Relaxed surfaces of NbZrO3N (P21)

Miller indices refer to the conventional cell with roughly a = 5.1 Å, b = 5.1 Å, c = 5.3 Å, beta = 99.8°. A slab's termination, or an adsorbate's site, needn't be the most stable one. Unless it was free, the lattice is the bulk crystal's, which may come from another functional.

A (100) slab (6 N, 6 Nb, 18 O and 6 Zr atoms), relaxed in r2SCAN:
36
Lattice="5.112 0 0 0 5.3108 0 0 0 29.4706" pbc="T T F"
O 1.341 0.766 7.601
O 0.919 3.459 7.588
Zr 2.214 2.33 8.654
Nb 0.409 4.931 8.714
N 3.894 0.762 9.393
O 3.871 3.513 9.36
O 1.317 1.07 10.087
N 1.403 3.791 10.055
Zr 4.868 2.292 10.819
Nb 2.889 4.974 10.755
O 3.401 1.337 11.867
O 4.098 4.034 11.902
O 1.536 5.038 12.539
O 0.82 2.407 12.592
Zr 2.339 1.468 13.636
Nb 0.309 4.115 13.682
O 3.866 2.703 14.453
N 3.927 5.252 14.478
O 1.31 0.238 15.017
N 1.371 2.999 14.992
Zr 4.895 1.473 15.834
Nb 2.865 4.137 15.789
O 3.376 0.534 16.878
O 4.092 3.214 16.932
O 0.845 1.604 17.604
O 1.542 4.218 17.568
Zr 2.311 0.649 18.652
Nb 0.333 3.278 18.716
O 3.873 1.871 19.384
N 3.959 4.461 19.416
N 1.338 2.179 20.078
O 1.315 4.739 20.111
Zr 4.77 0.611 20.817
Nb 2.965 3.321 20.757
O 3.897 2.175 21.87
O 3.475 4.792 21.882

A (111) slab (8 N, 8 Nb, 24 O and 8 Zr atoms), relaxed in r2SCAN with the first 20 atoms held:
48
Lattice="7.2032 0 0 -3.0456 6.7128 0 0 0 25.6687" pbc="T T F"
O 3.47 4.884 10.683
O -0.303 3.88 10.985
Zr 1.527 4.885 11.332
Zr -1.824 5.318 11.355
Nb 3.361 1.294 11.628
Nb 0.078 1.767 11.595
N 1.875 2.644 11.934
O 5.147 1.891 12.041
O 0.041 0.087 12.54
N 0.047 6.184 12.474
O 4.887 4.42 13.129
O 2.145 4.997 13.362
O -0.105 2.637 13.498
O 3.325 1.633 13.799
Zr 5.155 2.638 14.146
Zr 1.803 3.071 14.169
Nb 3.943 5.76 14.443
Nb 0.66 6.233 14.409
N 5.503 0.397 14.749
O -1.473 6.357 14.855
O 0.41 2.24 7.431
O 4.747 2.87 7.704
O 2.792 0.418 7.808
O 3.253 6.067 8.053
Zr 0.854 0.452 8.47
Zr 4.535 0.909 8.521
Nb -0.27 3.382 8.773
Nb 3.724 4.135 8.801
O 1.487 4.107 9.109
N -1.731 4.912 9.081
N -0.581 1.698 9.673
O 3.612 2.344 9.801
O 1.252 6.665 10.288
O 1.511 0.535 10.503
N 3.698 3.938 15.255
O 0.615 4.55 15.302
O 1.423 2.13 15.911
O 5.819 2.73 16.102
O 3.554 0.261 16.448
O 3.851 6.099 16.648
Zr 1.544 0.297 16.991
Zr 5.469 0.933 16.963
Nb 4.273 3.93 17.207
Nb 0.462 3.426 17.253
N -1.241 4.784 17.66
O 2.14 4.112 17.752
N 0.198 1.704 18.033
O 4.298 2.282 18.079

A (11-1) slab (16 N, 16 Nb, 48 O and 16 Zr atoms), relaxed in r2SCAN with the first 40 atoms held:
96
Lattice="7.2032 0 0 1.2175 12.1013 0 0 0 27.4904" pbc="T T F"
Zr 3.572 5.018 11.567
Zr 7.782 11.069 11.567
O 5.48 5.802 11.724
O 2.487 11.853 11.724
Nb 1.087 1.841 11.835
Nb 5.297 7.892 11.835
O 3.221 1.381 11.884
O 7.431 7.431 11.884
Zr 7.424 5.198 11.961
Zr 4.431 11.249 11.961
Nb 5.007 1.983 12.288
Nb 2.014 8.034 12.288
O 6.805 3.269 12.602
O 3.812 9.319 12.602
O 2.05 5.89 12.768
O 6.26 11.94 12.768
O 4.064 3.697 13.053
O 1.071 9.748 13.053
O 1.123 1.578 13.745
O 5.334 7.629 13.745
N 5.276 1.865 14.294
N 7.075 5.46 14.267
N 2.283 7.915 14.294
N 4.082 11.51 14.267
Zr 7.147 3.224 14.689
Zr 4.154 9.275 14.689
O 1.852 4.007 14.847
O 6.063 10.058 14.847
Nb 4.662 0.047 14.958
O 3.803 5.637 15.006
Nb 1.669 6.097 14.958
O 8.013 11.687 15.006
Zr 3.796 3.404 15.084
Zr 8.006 9.455 15.084
Nb 1.379 0.189 15.41
Nb 5.59 6.24 15.41
O 3.177 1.474 15.724
O 7.387 7.525 15.724
O 5.625 4.095 15.891
O 2.633 10.146 15.891
O 1.022 5.006 7.618
O 4.856 0.785 7.994
N 7.168 9.035 8.047
N 2.276 11.566 8.045
N 3.122 2.966 8.145
N 5.267 5.636 8.073
O 2.03 7.64 8.28
Zr 7.256 6.644 8.374
Zr 2.863 0.714 8.476
O 3.996 9.206 8.541
O 6.593 3.005 8.562
Nb 4.804 3.852 8.715
Nb 1.751 9.729 8.677
Zr 6.688 0.84 8.837
Zr 3.849 7.022 8.947
Nb 1.515 3.802 9.024
Nb 5.765 9.683 9.242
O 1.392 1.7 9.54
O 3.138 5.117 9.501
O 7.384 11.039 9.523
O 5.742 7.683 9.712
O 4.682 11.484 9.855
O 7.709 5.576 9.961
O 4.778 3.43 10.613
O 1.822 9.437 10.568
N 6.461 1.185 11.068
N 3.502 7.262 11.097
N 1.671 3.641 11.154
N 5.933 9.702 11.24
O 0.383 1.855 16.168
O 4.5 7.926 16.194
O 1.715 5.853 16.844
O 5.885 11.849 16.86
N 7.643 9.746 17.272
N 1.679 0.108 17.376
N 3.452 3.589 17.369
N 5.909 6.195 17.407
Zr 3.534 1.461 17.919
O 7.432 3.802 17.927
Zr 7.695 7.399 17.973
Nb 2.121 10.374 17.986
O 5.468 2.108 18.121
O 4.287 9.898 18.057
Zr 0.25 1.594 18.189
Nb 5.265 4.332 18.193
Zr 4.381 7.601 18.194
Nb 1.95 4.48 18.398
Nb 6.024 10.528 18.382
O 2.365 8.391 18.467
O 3.692 5.739 18.728
O 6.135 8.469 18.998
O 1.955 2.377 19.066
O 8.29 11.541 19.063
O 1.102 5.975 19.266
O 5.454 11.986 19.329
O 5.501 4.156 19.884

A (001) slab (4 N, 4 Nb, 12 O and 4 Zr atoms), relaxed in r2SCAN with the first 10 atoms held:
24
Lattice="5.0748 0 0 0 5.112 0 0 0 25.1182" pbc="T T F"
O 3.553 3.379 10.613
Zr 0.206 2.356 11.018
Zr 2.388 4.912 11.371
O 4.117 0.823 11.776
O 0.847 3.864 12.372
N 1.308 1.364 12.746
O 3.22 4.076 13.268
Nb 4.917 0.287 13.643
Nb 1.926 2.843 13.992
O 3.623 1.52 14.367
N 1.787 1.413 7.567
O 3.946 3.981 7.873
Nb 0.612 0.302 8.469
Nb 2.836 2.759 8.68
O 4.325 1.453 9.168
N 1.331 3.864 9.469
O 1.657 1.25 10.078
N 0.524 3.949 14.849
O 0.917 1.34 15.41
O 2.855 3.495 15.802
Zr 4.416 2.382 16.355
Zr 1.668 4.857 16.568
O 3.28 0.94 17.154
O 0.464 3.597 17.531

A (101) slab (8 N, 8 Nb, 24 O and 8 Zr atoms), relaxed in r2SCAN:
48
Lattice="5.112 0 0 0 7.8961 0 0 0 27.3982" pbc="T T F"
O 4.472 1.267 6.912
O 1.337 4.03 7.299
O 3.605 5.948 7.645
Nb 0.347 2.591 7.916
Zr 4.928 7.415 7.876
N 1.532 1.028 8.228
Zr 2.49 4.916 8.899
N 3.89 3.086 9.053
O 0.985 6.297 9.16
O 4.08 0.094 9.613
Nb 2.714 1.511 9.622
O 1.316 3.151 9.763
O 3.756 5.348 10.689
O 1.452 0.508 10.932
Zr 4.843 3.6 11.115
Nb 0.233 6.869 11.19
O 3.369 2.169 11.462
N 1.19 5.275 11.605
N 3.845 7.261 12.489
O 0.753 2.588 12.633
Nb 2.726 5.632 12.85
Zr 2.244 1.208 12.883
O 3.956 4.203 13.093
O 1.242 7.276 13.151
O 3.798 1.552 14.247
O 1.4 4.625 14.306
Nb 0.17 3.195 14.549
Zr 4.8 7.619 14.515
O 3.309 6.239 14.765
N 1.289 1.567 14.909
N 3.746 3.552 15.793
O 0.813 6.658 15.936
Nb 2.789 1.958 16.208
Zr 2.287 5.227 16.283
O 4.008 0.423 16.466
O 1.2 3.479 16.709
O 3.872 5.676 17.635
O 1.524 0.837 17.785
Nb 0.158 7.316 17.776
O 3.541 2.53 18.238
N 1.334 5.741 18.345
Zr 5.046 3.911 18.5
N 4.088 7.8 19.17
Zr 2.372 1.412 19.522
Nb 2.903 6.236 19.482
O 1.049 2.879 19.753
O 3.893 4.798 20.1
O 1.916 7.56 20.486
